Relaxed structures from a DFT study of the C54 TiSi2(001) / 28.8 O atoms per nm² / C54 TiSi2(001) junction

They can include metastable forms and reference structures, such as a clean host or a free molecule. Learned potentials proposed many of the starting structures, and made any amorphous part.

The stack (O17Si58Ti29), relaxed in r2SCAN under constraints:
104
Lattice="8.2279 0 0 -4.114 7.1682 0 0 0 40" pbc="T T F"
Ti 2.057 1.195 6.5
Si 4.834 1.195 6.5
Si 7.508 1.195 6.5
Ti -2.057 3.584 6.5
Si 0.72 3.584 6.5
Si 3.394 3.584 6.5
Si -3.394 5.973 6.5
Si -0.72 5.973 6.5
Ti 2.057 5.973 6.5
Ti 0 0 8.63
Si 2.777 0 8.63
Si 5.451 0 8.63
Si -1.337 2.389 8.63
Si 1.337 2.389 8.63
Ti 4.114 2.389 8.63
Ti 0 4.779 8.63
Si 2.777 4.779 8.63
Si 5.451 4.779 8.63
Ti 2.058 3.576 10.743
Si 0.69 1.199 10.844
Si 3.364 1.233 10.78
Ti 6.144 1.219 10.786
Si -0.71 3.565 10.823
Si 4.844 3.571 10.805
Ti -2.059 5.978 10.771
Si 0.706 5.963 10.776
Si 3.38 5.992 10.768
Si 1.401 4.789 12.807
Si 2.76 2.402 12.919
Si -1.43 4.694 12.89
Si -2.825 7.108 12.912
Ti -0.127 7.139 12.884
Si 2.635 7.134 12.903
Si 5.518 2.429 12.998
Ti 4.06 4.806 12.967
Ti 0.045 2.336 13.094
Si 0.037 5.244 14.656
Si 5.417 0.337 14.918
O 3.9 4.853 14.941
Ti 2.075 1.148 14.978
Ti 3.945 6.8 15.069
O 0.178 1.754 15.175
Ti 4.283 3.035 15.234
Ti -0.802 3.208 15.893
O -2.441 6.746 16.15
O 5.689 3.239 16.376
O 2.897 2.325 16.471
O 0.075 3.546 17.425
O 3.769 6.67 17.547
Si -2.817 6.752 17.719
Si 2.842 2.188 18.125
O 1.299 5.781 18.17
O 1.812 0.951 18.408
O 6.081 1.077 18.571
Si 0.828 4.299 18.619
O -2.234 5.566 18.62
Si 2.523 6.733 18.629
O 2.188 3.459 18.914
Si 4.895 1.938 19.255
O 5.552 3.315 19.774
O -0.213 4.411 19.871
Si -1.819 4.665 19.904
O 3.11 6.275 20.049
O 4.399 1.141 20.599
O -2.266 5.378 21.306
Ti 4.261 6.357 21.503
Si 0.488 1.643 21.823
Si 3.897 1.656 22.077
Ti -2.001 5.165 23.44
Ti 2.157 2.763 23.543
Si -0.595 2.91 23.517
Si 3.397 5.21 23.548
Si 3.524 0.08 23.648
Ti 6.318 0.434 23.562
Si 5.129 2.832 23.64
Si 0.778 5.092 23.598
Si 0.884 0.273 23.702
Si 2.905 1.52 25.677
Ti 0.092 1.583 25.726
Si 5.558 1.566 25.717
Si 1.406 3.948 25.717
Ti 4.192 3.948 25.705
Si -1.207 3.976 25.725
Si 2.89 6.345 25.694
Si -2.66 6.275 25.754
Ti 0.149 6.315 25.802
Ti 2.162 0.366 27.877
Si 4.939 0.366 27.877
Si 7.613 0.366 27.877
Si 0.825 2.756 27.877
Si 3.499 2.756 27.877
Ti 6.276 2.756 27.877
Si -0.615 5.145 27.877
Ti 2.162 5.145 27.877
Si 4.939 5.145 27.877
Si 1.442 1.561 30.007
Ti 4.219 1.561 30.007
Si 6.996 1.561 30.007
Ti 0.105 3.951 30.007
Si 2.882 3.951 30.007
Si 5.556 3.951 30.007
Si -1.232 6.34 30.007
Si 1.442 6.34 30.007
Ti 4.219 6.34 30.007

The stack (O17Si58Ti29), relaxed in r2SCAN under constraints:
104
Lattice="8.2279 0 0 -4.114 7.1682 0 0 0 40" pbc="T T F"
Ti 2.057 1.195 6.5
Si 4.834 1.195 6.5
Si 7.508 1.195 6.5
Ti -2.057 3.584 6.5
Si 0.72 3.584 6.5
Si 3.394 3.584 6.5
Si -3.394 5.973 6.5
Si -0.72 5.973 6.5
Ti 2.057 5.973 6.5
Ti 0 0 8.63
Si 2.777 0 8.63
Si 5.451 0 8.63
Si -1.337 2.389 8.63
Si 1.337 2.389 8.63
Ti 4.114 2.389 8.63
Ti 0 4.779 8.63
Si 2.777 4.779 8.63
Si 5.451 4.779 8.63
Ti 6.18 1.188 10.742
Si 3.369 1.227 10.794
Si -0.682 3.562 10.806
Ti 2.049 3.583 10.772
Si 4.836 3.57 10.764
Ti -2.065 5.979 10.791
Si 0.709 5.969 10.815
Si 3.39 5.971 10.757
Si 0.705 1.196 10.855
Si 5.534 2.339 12.833
Si -1.407 4.691 12.834
Ti 4.066 0.053 12.943
Ti 4.112 4.787 12.944
Si 1.457 4.86 12.886
Si 2.71 7.104 12.891
Si 2.827 2.44 12.955
Si -2.785 7.165 12.979
Ti 0.034 2.384 13.101
Si -0.039 5.374 14.62
Si 5.778 0.633 14.925
Ti 2.053 1.27 15.014
Ti 4.38 2.825 14.966
O 4.247 4.773 14.971
Ti 4.063 6.629 15.065
O 0.344 2.297 15.234
Si -0.23 3.592 16.045
O 3.135 2.319 16.441
O -2.718 7.044 16.473
O -1.668 3.22 16.813
O 0.745 3.824 17.349
Si 3.295 2.295 18.049
O 2.163 6.06 18.035
Si -2.276 6.913 18.01
Si 6.325 2.526 18.275
O 4.822 1.992 18.433
Si 1.599 4.599 18.427
O -1.111 5.851 18.387
O 7.291 1.252 18.495
O 2.319 1.157 18.617
O 2.891 3.695 18.787
O -3.521 6.397 18.944
Si 3.148 6.907 19.012
O -1.613 3.547 19.485
O 0.712 4.784 19.826
Si -0.948 4.981 19.765
O 2.865 6.54 20.562
O -1.575 5.649 21.08
Ti -3.393 6.536 21.359
Ti 2.143 4.866 21.505
Si 1.046 1.943 21.633
Ti -1.403 5.39 23.244
Si -0.202 3.051 23.334
Si 4.055 5.146 23.269
Ti 6.913 0.543 23.406
Si 1.457 0.493 23.48
Si 4.095 0.558 23.537
Ti 2.739 2.906 23.484
Si 5.513 2.854 23.462
Si 1.303 5.411 23.607
Ti 0.653 1.765 25.548
Si -0.669 4.169 25.545
Si 3.48 6.488 25.524
Si 3.46 1.718 25.597
Si 6.14 1.759 25.565
Si 1.999 4.124 25.603
Ti 4.773 4.134 25.566
Si -2.086 6.484 25.575
Ti 0.677 6.536 25.665
Si -0.036 0.546 27.735
Ti 2.741 0.546 27.735
Si 5.518 0.546 27.735
Ti -1.373 2.935 27.735
Si 1.404 2.935 27.735
Si 4.078 2.935 27.735
Si -2.71 5.325 27.735
Si -0.036 5.325 27.735
Ti 2.741 5.325 27.735
Si -0.653 1.741 29.866
Si 2.021 1.741 29.866
Ti 4.798 1.741 29.866
Si -2.093 4.13 29.866
Ti 0.684 4.13 29.866
Si 3.461 4.13 29.866
Ti -3.43 6.519 29.866
Si -0.653 6.519 29.866
Si 2.021 6.519 29.866

The stack (O17Si58Ti29), relaxed in r2SCAN under constraints:
104
Lattice="8.2279 0 0 -4.114 7.1682 0 0 0 40" pbc="T T F"
Ti 2.057 1.195 6.5
Si 4.834 1.195 6.5
Si 7.508 1.195 6.5
Ti -2.057 3.584 6.5
Si 0.72 3.584 6.5
Si 3.394 3.584 6.5
Si -3.394 5.973 6.5
Si -0.72 5.973 6.5
Ti 2.057 5.973 6.5
Ti 0 0 8.63
Si 2.777 0 8.63
Si 5.451 0 8.63
Si -1.337 2.389 8.63
Si 1.337 2.389 8.63
Ti 4.114 2.389 8.63
Ti 0 4.779 8.63
Si 2.777 4.779 8.63
Si 5.451 4.779 8.63
Ti -2.086 5.993 10.736
Si 0.755 1.177 10.788
Si 3.368 1.217 10.817
Ti 6.174 1.194 10.787
Si -0.708 3.576 10.761
Ti 2.065 3.57 10.777
Si 4.812 3.588 10.818
Si 0.726 5.988 10.762
Si 3.363 5.996 10.812
Si -1.366 4.828 12.77
Ti -0.054 2.315 12.887
Si 5.41 2.345 12.94
Si 1.26 4.738 12.852
Si -2.807 7.162 12.926
Si 6.801 0.025 12.972
Si 2.764 2.422 13.025
Ti 4.043 4.83 12.976
Ti -0.01 7.159 12.975
Si -1.673 3.512 14.65
Si 0.763 3.523 14.902
Ti 1.584 6.05 15.016
O -0.105 6.956 14.991
Ti 2.446 0.843 15.069
Ti 4.054 3.183 15.129
O 3.705 5.014 15.059
Ti 4.103 6.896 15.077
O 6.711 0.193 16.32
O 3.074 2.127 16.478
O -2.707 6.931 16.532
Si 6.661 1.145 17.64
O -0.526 2.399 17.569
O -1.361 4.949 17.748
O 5.213 1.813 17.784
Si -2.096 6.376 17.949
Si 3.627 1.788 17.978
O 3.082 0.342 18.437
Si -0.524 3.771 18.497
O 1.017 4.296 18.613
O 6.9 0.26 18.957
O 3.274 2.971 18.986
O -3.195 6.17 19.112
Si 2.122 3.838 19.725
O -1.101 3.375 19.941
Si 3.686 6.514 19.936
O 2.874 5.164 20.307
O 1.412 2.91 20.825
O -0.116 0.247 21.27
Ti -0.353 2.287 21.306
Si 5.313 1.418 21.769
Si -0.584 6.95 21.762
Ti 7.701 0.1 23.327
Ti 3.566 2.374 23.525
Si 6.359 2.634 23.458
Ti -0.514 4.866 23.495
Si 0.787 2.525 23.601
Si 2.287 4.678 23.583
Si 4.876 4.913 23.572
Si -1.951 7.145 23.633
Si 0.92 7.107 23.608
Si 6.991 1.247 25.584
Ti 1.512 1.232 25.687
Si 4.298 1.206 25.654
Si 0.156 3.624 25.661
Si 2.874 3.613 25.686
Ti 5.61 3.625 25.673
Si -1.254 5.999 25.671
Ti 1.534 5.983 25.698
Si 4.273 6.025 25.658
Si 0.799 0.028 27.82
Ti 3.576 0.028 27.82
Si 6.353 0.028 27.82
Ti -0.538 2.417 27.82
Si 2.239 2.417 27.82
Si 4.913 2.417 27.82
Si -1.875 4.806 27.82
Si 0.799 4.806 27.82
Ti 3.576 4.806 27.82
Si 0.182 1.222 29.951
Si 2.856 1.222 29.951
Ti 5.633 1.222 29.951
Si -1.258 3.612 29.951
Ti 1.519 3.612 29.951
Si 4.296 3.612 29.951
Ti -2.595 6.001 29.951
Si 0.182 6.001 29.951
Si 2.856 6.001 29.951

One of the parted halves (O16Si32Ti16), relaxed in r2SCAN with the first 18 atoms held:
64
Lattice="8.2279 0 0 -4.114 7.1682 0 0 0 40" pbc="T T F"
Ti 2.057 1.195 6.5
Si 4.834 1.195 6.5
Si 7.508 1.195 6.5
Ti -2.057 3.584 6.5
Si 0.72 3.584 6.5
Si 3.394 3.584 6.5
Si -3.394 5.973 6.5
Si -0.72 5.973 6.5
Ti 2.057 5.973 6.5
Ti 0 0 8.63
Si 2.777 0 8.63
Si 5.451 0 8.63
Si -1.337 2.389 8.63
Si 1.337 2.389 8.63
Ti 4.114 2.389 8.63
Ti 0 4.779 8.63
Si 2.777 4.779 8.63
Si 5.451 4.779 8.63
Si 0.702 1.204 10.831
Si 3.383 1.222 10.809
Ti 6.151 1.221 10.783
Si -0.707 3.572 10.813
Ti 2.064 3.585 10.753
Si 4.845 3.563 10.786
Ti -2.065 5.978 10.767
Si 0.701 5.966 10.793
Si 3.387 5.979 10.752
Si 1.397 4.807 12.837
Si 2.79 2.423 12.926
Si -1.436 4.691 12.871
Si -2.784 7.132 12.901
Si 2.676 7.125 12.867
Si 5.568 2.473 13.028
Ti 4.093 4.805 12.962
Ti -0.076 7.136 12.953
Ti 0.053 2.364 13.086
Si -0.035 5.113 14.671
Si 5.589 0.672 14.867
O 3.967 4.846 14.935
Ti 2.033 1.232 14.967
Ti 3.972 6.804 15.024
O 0.192 1.833 15.175
Ti 4.158 2.989 15.203
Ti -1.122 3.018 15.803
O -2.42 6.803 16.072
O 2.712 2.351 16.491
O 5.321 2.975 16.859
O -0.508 3.609 17.498
O 3.868 6.313 17.499
Si -2.786 6.719 17.636
O 1.319 5.714 17.766
Si 2.531 2.126 18.101
O 1.41 0.997 18.35
O 6.47 1.064 18.314
Si 5.376 2.247 18.327
Si 2.526 6.659 18.338
O -1.911 5.704 18.473
O 3.951 1.602 18.684
Si -1.188 4.305 18.796
O 2.18 3.428 18.949
Si 1.431 4.815 19.173
O 5.896 3.328 19.41
O 2.481 5.92 19.816
O -0.001 4.606 19.869

One of the parted halves (O17Si32Ti17), relaxed in r2SCAN with the first 18 atoms held:
66
Lattice="8.2279 0 0 -4.114 7.1682 0 0 0 40" pbc="T T F"
Ti 2.057 1.195 6.5
Si 4.834 1.195 6.5
Si 7.508 1.195 6.5
Ti -2.057 3.584 6.5
Si 0.72 3.584 6.5
Si 3.394 3.584 6.5
Si -3.394 5.973 6.5
Si -0.72 5.973 6.5
Ti 2.057 5.973 6.5
Ti 0 0 8.63
Si 2.777 0 8.63
Si 5.451 0 8.63
Si -1.337 2.389 8.63
Si 1.337 2.389 8.63
Ti 4.114 2.389 8.63
Ti 0 4.779 8.63
Si 2.777 4.779 8.63
Si 5.451 4.779 8.63
Si 0.703 1.202 10.832
Si 3.378 1.221 10.812
Ti 6.149 1.221 10.787
Si -0.709 3.571 10.811
Ti 2.067 3.583 10.752
Si 4.843 3.568 10.794
Ti -2.063 5.98 10.756
Si 0.701 5.963 10.79
Si 3.39 5.974 10.756
Si 1.39 4.797 12.832
Si 2.798 2.424 12.936
Si -1.456 4.699 12.856
Si -2.78 7.112 12.894
Ti -0.076 7.123 12.945
Si 2.669 7.114 12.865
Ti 4.086 4.799 12.989
Ti 0.042 2.351 13.091
Si 5.571 2.499 13.068
Si -0.057 5.096 14.646
Si 5.571 0.721 14.851
Ti 2.056 1.205 14.962
O 3.93 4.857 14.97
Ti 3.945 6.847 15.027
O 0.208 1.785 15.13
Ti 4.129 3.012 15.28
Ti -1.14 2.971 15.745
O -2.347 6.775 16.075
O 2.685 2.241 16.559
O 5.36 3.004 16.927
O -0.213 3.497 17.278
O 3.766 6.665 17.277
Si -2.843 6.639 17.575
O 1.672 5.379 17.973
Si 2.311 2.271 18.169
O 5.816 0.822 18.303
Si 5.262 2.331 18.425
Si 0.825 4.049 18.384
O -2.249 5.419 18.391
Si 2.562 6.641 18.435
O 1.58 0.782 18.579
O 3.722 2.269 18.937
O 6.016 3.146 19.59
O -0.03 4.522 19.684
Si -1.647 4.652 19.743
O 3.356 6.561 19.813
Ti -3.182 7.086 20.502
O -2.125 5.58 20.951
O 0.909 1.11 21.581

One of the parted halves (O15Si32Ti16), relaxed in r2SCAN with the first 18 atoms held:
63
Lattice="8.2279 0 0 -4.114 7.1682 0 0 0 40" pbc="T T F"
Ti 2.057 1.195 6.5
Si 4.834 1.195 6.5
Si 7.508 1.195 6.5
Ti -2.057 3.584 6.5
Si 0.72 3.584 6.5
Si 3.394 3.584 6.5
Si -3.394 5.973 6.5
Si -0.72 5.973 6.5
Ti 2.057 5.973 6.5
Ti 0 0 8.63
Si 2.777 0 8.63
Si 5.451 0 8.63
Si -1.337 2.389 8.63
Si 1.337 2.389 8.63
Ti 4.114 2.389 8.63
Ti 0 4.779 8.63
Si 2.777 4.779 8.63
Si 5.451 4.779 8.63
Si 3.395 5.965 10.747
Si 0.705 1.202 10.828
Si 3.38 1.221 10.835
Ti 6.154 1.211 10.785
Si -0.7 3.564 10.785
Ti 2.065 3.571 10.766
Si 4.827 3.573 10.784
Si 0.717 5.947 10.799
Ti -2.059 5.985 10.755
Si -1.438 4.693 12.806
Si 2.689 7.068 12.842
Si 1.401 4.768 12.876
Si -2.748 7.149 12.9
Ti -0.093 7.065 12.946
Si 2.83 2.442 12.99
Si 5.589 2.591 13.004
Ti 4.091 4.815 12.989
Ti 0.038 2.357 13.088
Si 5.528 0.843 14.684
Si -0.105 4.974 14.652
Ti 2.131 1.071 15.047
O 0.381 1.868 15.041
O 4.033 4.95 14.995
Ti 3.956 6.935 15.103
Ti 4.237 3.061 15.263
Ti -1.241 2.643 15.797
O 2.897 2.233 16.533
O -2.683 6.902 16.466
O 7.259 0.779 16.781
O 5.458 3.003 17.071
O -0.31 3.964 17.554
O 1.743 5.784 17.577
Si 2.597 7.098 18.024
Si 2.478 2.503 18.092
Si -2.826 6.945 18.088
Si 1.191 4.402 18.213
O 1.566 1.284 18.619
Si 5.319 2.476 18.616
O 3.952 6.504 18.702
O -1.741 5.961 18.763
O 5.79 0.942 18.885
O 3.776 2.62 19.048
Si -1.038 4.551 18.968
O 6.213 3.441 19.577
O 0.437 4.727 19.663

One of the parted halves (O16Si32Ti16), relaxed in r2SCAN with the first 18 atoms held:
64
Lattice="8.2279 0 0 -4.114 7.1682 0 0 0 40" pbc="T T F"
Ti 2.057 1.195 6.5
Si 4.834 1.195 6.5
Si 7.508 1.195 6.5
Ti -2.057 3.584 6.5
Si 0.72 3.584 6.5
Si 3.394 3.584 6.5
Si -3.394 5.973 6.5
Si -0.72 5.973 6.5
Ti 2.057 5.973 6.5
Ti 0 0 8.63
Si 2.777 0 8.63
Si 5.451 0 8.63
Si -1.337 2.389 8.63
Si 1.337 2.389 8.63
Ti 4.114 2.389 8.63
Ti 0 4.779 8.63
Si 2.777 4.779 8.63
Si 5.451 4.779 8.63
Si 0.721 1.178 10.812
Si 3.374 1.223 10.802
Ti 6.171 1.207 10.794
Si -0.7 3.595 10.808
Ti 2.048 3.59 10.75
Si 4.822 3.56 10.787
Ti -2.071 5.977 10.78
Si 0.705 5.986 10.785
Si 3.381 5.982 10.755
Si 1.39 4.849 12.837
Ti 4.059 0.023 12.937
Si 2.764 2.414 12.925
Si -1.411 4.76 12.918
Ti 4.083 4.77 12.925
Si -2.778 7.139 12.932
Si 2.653 7.103 12.916
Ti 0.02 2.357 12.981
Si 5.533 2.45 12.969
Si 0.007 5.319 14.69
Si 5.508 0.666 14.914
O 4.048 4.754 14.933
Ti 1.828 1.331 14.989
O 0.1 2.13 15.042
Ti 4.033 6.559 15.034
Ti 4.127 2.803 15.065
Ti -1.4 3.234 15.233
O 2.361 6.945 16.166
O -2.707 7.005 16.338
O 2.673 2.438 16.441
O 5.459 3.335 16.75
Si 2.484 7.059 17.804
O -0.269 4.209 17.878
Si -2.864 6.998 17.958
Si 2.588 2.367 18.053
O 6.572 1.431 18.217
Si 5.44 2.58 18.183
O 3.887 6.427 18.257
O 1.427 1.344 18.496
O 1.329 6.236 18.516
O 4.036 1.889 18.567
O 2.28 3.79 18.765
Si 0.982 4.706 18.843
O -1.843 6.122 18.815
Si -1.28 4.664 19.133
O 5.783 3.612 19.396
O -0.003 4.73 20.17

One of the parted halves (OSi26Ti13), relaxed in r2SCAN with the first 18 atoms held:
40
Lattice="8.2279 0 0 -4.114 7.1682 0 0 0 40" pbc="T T F"
Ti 2.043 0.428 27.773
Si 4.82 0.428 27.773
Si 7.494 0.428 27.773
Si 0.706 2.817 27.773
Si 3.38 2.817 27.773
Ti 6.157 2.817 27.773
Si -0.734 5.206 27.773
Ti 2.043 5.206 27.773
Si 4.82 5.206 27.773
Si 1.323 1.622 29.903
Ti 4.1 1.622 29.903
Si 6.877 1.622 29.903
Ti -0.014 4.012 29.903
Si 2.763 4.012 29.903
Si 5.437 4.012 29.903
Si -1.351 6.401 29.903
Si 1.323 6.401 29.903
Ti 4.1 6.401 29.903
O -2.361 5.39 21.489
Ti 4.325 6.28 21.491
Si 0.15 1.62 21.616
Si 4.131 1.609 21.824
Ti -2.063 5.244 23.336
Ti 6.158 0.5 23.394
Ti 2.101 2.752 23.375
Si -0.7 2.903 23.426
Si 3.241 5.228 23.435
Si 0.701 5.08 23.541
Si 0.739 0.383 23.569
Si 3.369 0.366 23.592
Si 4.935 2.886 23.572
Ti -0.025 1.631 25.633
Si 2.774 1.628 25.612
Si 5.447 1.628 25.602
Si -1.31 4.02 25.642
Si 1.326 3.977 25.605
Ti 4.088 4.029 25.625
Si -2.795 6.358 25.649
Si 2.764 6.412 25.575
Ti 0.016 6.374 25.667

One of the parted halves (O15Si32Ti16), relaxed in r2SCAN with the first 18 atoms held:
63
Lattice="8.2279 0 0 -4.114 7.1682 0 0 0 40" pbc="T T F"
Ti 2.057 1.195 6.5
Si 4.834 1.195 6.5
Si 7.508 1.195 6.5
Ti -2.057 3.584 6.5
Si 0.72 3.584 6.5
Si 3.394 3.584 6.5
Si -3.394 5.973 6.5
Si -0.72 5.973 6.5
Ti 2.057 5.973 6.5
Ti 0 0 8.63
Si 2.777 0 8.63
Si 5.451 0 8.63
Si -1.337 2.389 8.63
Si 1.337 2.389 8.63
Ti 4.114 2.389 8.63
Ti 0 4.779 8.63
Si 2.777 4.779 8.63
Si 5.451 4.779 8.63
Ti 2.067 3.578 10.737
Si 0.707 1.171 10.818
Si 3.383 1.219 10.785
Ti 6.16 1.214 10.819
Si -0.704 3.588 10.835
Si 4.845 3.562 10.813
Ti -2.04 5.963 10.774
Si 0.696 5.982 10.751
Si 3.4 5.999 10.76
Si 1.386 4.835 12.751
Si 2.759 2.376 12.895
Ti 4.08 4.785 12.934
Si -2.784 7.079 12.908
Si 2.637 7.088 12.889
Ti -0.079 7.159 12.889
Ti 0.012 2.307 13.024
Si -1.429 4.768 12.983
Si 5.526 2.45 13.074
Si 0.159 5.164 14.703
Ti 1.861 1.281 14.934
O 3.806 4.798 14.908
Ti 3.942 6.706 14.98
Si 5.284 0.157 15.134
O -0.013 1.88 15.095
Ti 4.025 2.941 15.086
Ti -1.357 3.203 15.317
O -2.489 6.84 16.121
O 2.504 2.491 16.398
O 5.293 3.116 16.693
O 3.58 6.443 17.221
Si 2.022 6.998 17.249
Si -3.112 6.855 17.606
O -0.599 4.12 17.713
Si 2.316 2.24 17.984
O 6.32 1.194 18.114
Si 5.21 2.353 18.141
O 1.226 6.022 18.248
O 1.153 1.154 18.26
O 3.758 1.751 18.518
Si 0.681 4.604 18.681
O -2.487 5.845 18.675
O 1.886 3.567 18.8
Si -1.625 4.542 18.985
O 5.605 3.355 19.355
O -0.337 4.781 19.969

One of the parted halves (O2Si26Ti13), relaxed in r2SCAN with the first 18 atoms held:
41
Lattice="8.2279 0 0 -4.114 7.1682 0 0 0 40" pbc="T T F"
Ti 2.043 0.428 27.773
Si 4.82 0.428 27.773
Si 7.494 0.428 27.773
Si 0.706 2.817 27.773
Si 3.38 2.817 27.773
Ti 6.157 2.817 27.773
Si -0.734 5.206 27.773
Ti 2.043 5.206 27.773
Si 4.82 5.206 27.773
Si 1.323 1.622 29.903
Ti 4.1 1.622 29.903
Si 6.877 1.622 29.903
Ti -0.014 4.012 29.903
Si 2.763 4.012 29.903
Si 5.437 4.012 29.903
Si -1.351 6.401 29.903
Si 1.323 6.401 29.903
Ti 4.1 6.401 29.903
O 6.684 0.031 21.4
Ti 4.219 6.389 21.5
Si 1.783 1.17 21.628
O -2.695 5.063 21.57
Si 4.116 1.691 21.664
Ti 6.171 0.417 23.142
Ti -2.083 5.176 23.289
Si 3.383 0.363 23.492
Ti 2.089 2.847 23.521
Si 4.887 2.832 23.543
Si -0.732 2.898 23.528
Si 0.705 5.073 23.531
Si 0.7 0.479 23.601
Si 3.273 5.225 23.573
Si 2.785 1.617 25.608
Si 5.472 1.581 25.578
Si -1.347 3.993 25.619
Si 1.307 4.028 25.644
Ti 4.089 4.02 25.631
Si -2.799 6.369 25.61
Ti -0.02 6.394 25.635
Si 2.736 6.457 25.59
Ti -0.015 1.644 25.658

One of the parted halves (O17Si32Ti17), relaxed in r2SCAN with the first 18 atoms held:
66
Lattice="8.2279 0 0 -4.114 7.1682 0 0 0 40" pbc="T T F"
Ti 2.057 1.195 6.5
Si 4.834 1.195 6.5
Si 7.508 1.195 6.5
Ti -2.057 3.584 6.5
Si 0.72 3.584 6.5
Si 3.394 3.584 6.5
Si -3.394 5.973 6.5
Si -0.72 5.973 6.5
Ti 2.057 5.973 6.5
Ti 0 0 8.63
Si 2.777 0 8.63
Si 5.451 0 8.63
Si -1.337 2.389 8.63
Si 1.337 2.389 8.63
Ti 4.114 2.389 8.63
Ti 0 4.779 8.63
Si 2.777 4.779 8.63
Si 5.451 4.779 8.63
Si 0.701 1.205 10.836
Si 3.38 1.222 10.807
Ti 6.151 1.219 10.783
Si -0.705 3.567 10.809
Ti 2.061 3.585 10.755
Si 4.843 3.567 10.786
Ti -2.065 5.981 10.762
Si 0.701 5.966 10.792
Si 3.387 5.979 10.757
Si -1.451 4.681 12.85
Si 1.402 4.816 12.839
Si 2.8 2.429 12.933
Si -2.786 7.124 12.9
Si 2.672 7.125 12.873
Si 5.563 2.463 13.013
Ti 4.089 4.8 12.975
Ti -0.077 7.138 12.95
Ti 0.059 2.366 13.098
Si -0.068 5.121 14.649
Si 5.594 0.698 14.879
Ti 2.078 1.197 14.962
O 4.004 4.844 14.954
Ti 3.958 6.809 15.035
O 0.223 1.804 15.158
Ti 4.213 2.985 15.217
Ti -0.979 3.039 15.87
O -2.467 6.815 16.105
O 2.718 2.391 16.471
O 5.481 2.992 16.918
O -0.036 3.56 17.398
O 3.73 6.419 17.475
Si -2.895 6.748 17.654
Si 2.474 2.174 18.07
O 1.205 5.865 18.107
O 1.364 1.044 18.342
Si 5.365 2.283 18.382
O -2.039 5.671 18.451
O 6.416 1.095 18.597
Si 0.68 4.394 18.569
Si 2.535 6.663 18.601
O 3.888 1.68 18.662
O 2.098 3.543 18.914
O 5.489 3.425 19.544
O -0.276 4.489 19.876
Si -1.881 4.893 19.924
O 3.041 6.082 19.997
Ti 3.866 4.463 20.503
O 3.504 3.974 21.98

One of the parted halves (Si26Ti12), relaxed in r2SCAN with the first 18 atoms held:
38
Lattice="8.2279 0 0 -4.114 7.1682 0 0 0 40" pbc="T T F"
Ti 2.043 0.428 27.773
Si 4.82 0.428 27.773
Si 7.494 0.428 27.773
Si 0.706 2.817 27.773
Si 3.38 2.817 27.773
Ti 6.157 2.817 27.773
Si -0.734 5.206 27.773
Ti 2.043 5.206 27.773
Si 4.82 5.206 27.773
Si 1.323 1.622 29.903
Ti 4.1 1.622 29.903
Si 6.877 1.622 29.903
Ti -0.014 4.012 29.903
Si 2.763 4.012 29.903
Si 5.437 4.012 29.903
Si -1.351 6.401 29.903
Si 1.323 6.401 29.903
Ti 4.1 6.401 29.903
Si 4.108 1.625 21.824
Si -0.02 1.618 21.992
Ti 6.114 0.453 23.383
Ti 2.087 2.787 23.39
Si 0.754 0.121 23.497
Si 3.307 0.318 23.526
Si 4.901 2.949 23.515
Si -0.766 3.133 23.494
Si 0.732 5.182 23.508
Si 3.378 5.222 23.502
Ti -2.061 5.21 23.627
Ti -0.012 1.621 25.54
Si 2.763 1.61 25.579
Si 5.44 1.636 25.573
Si 1.347 4.002 25.578
Si 2.746 6.407 25.569
Si -1.344 4.006 25.69
Ti 4.086 4.007 25.659
Si -2.795 6.404 25.691
Ti 0.005 6.402 25.656
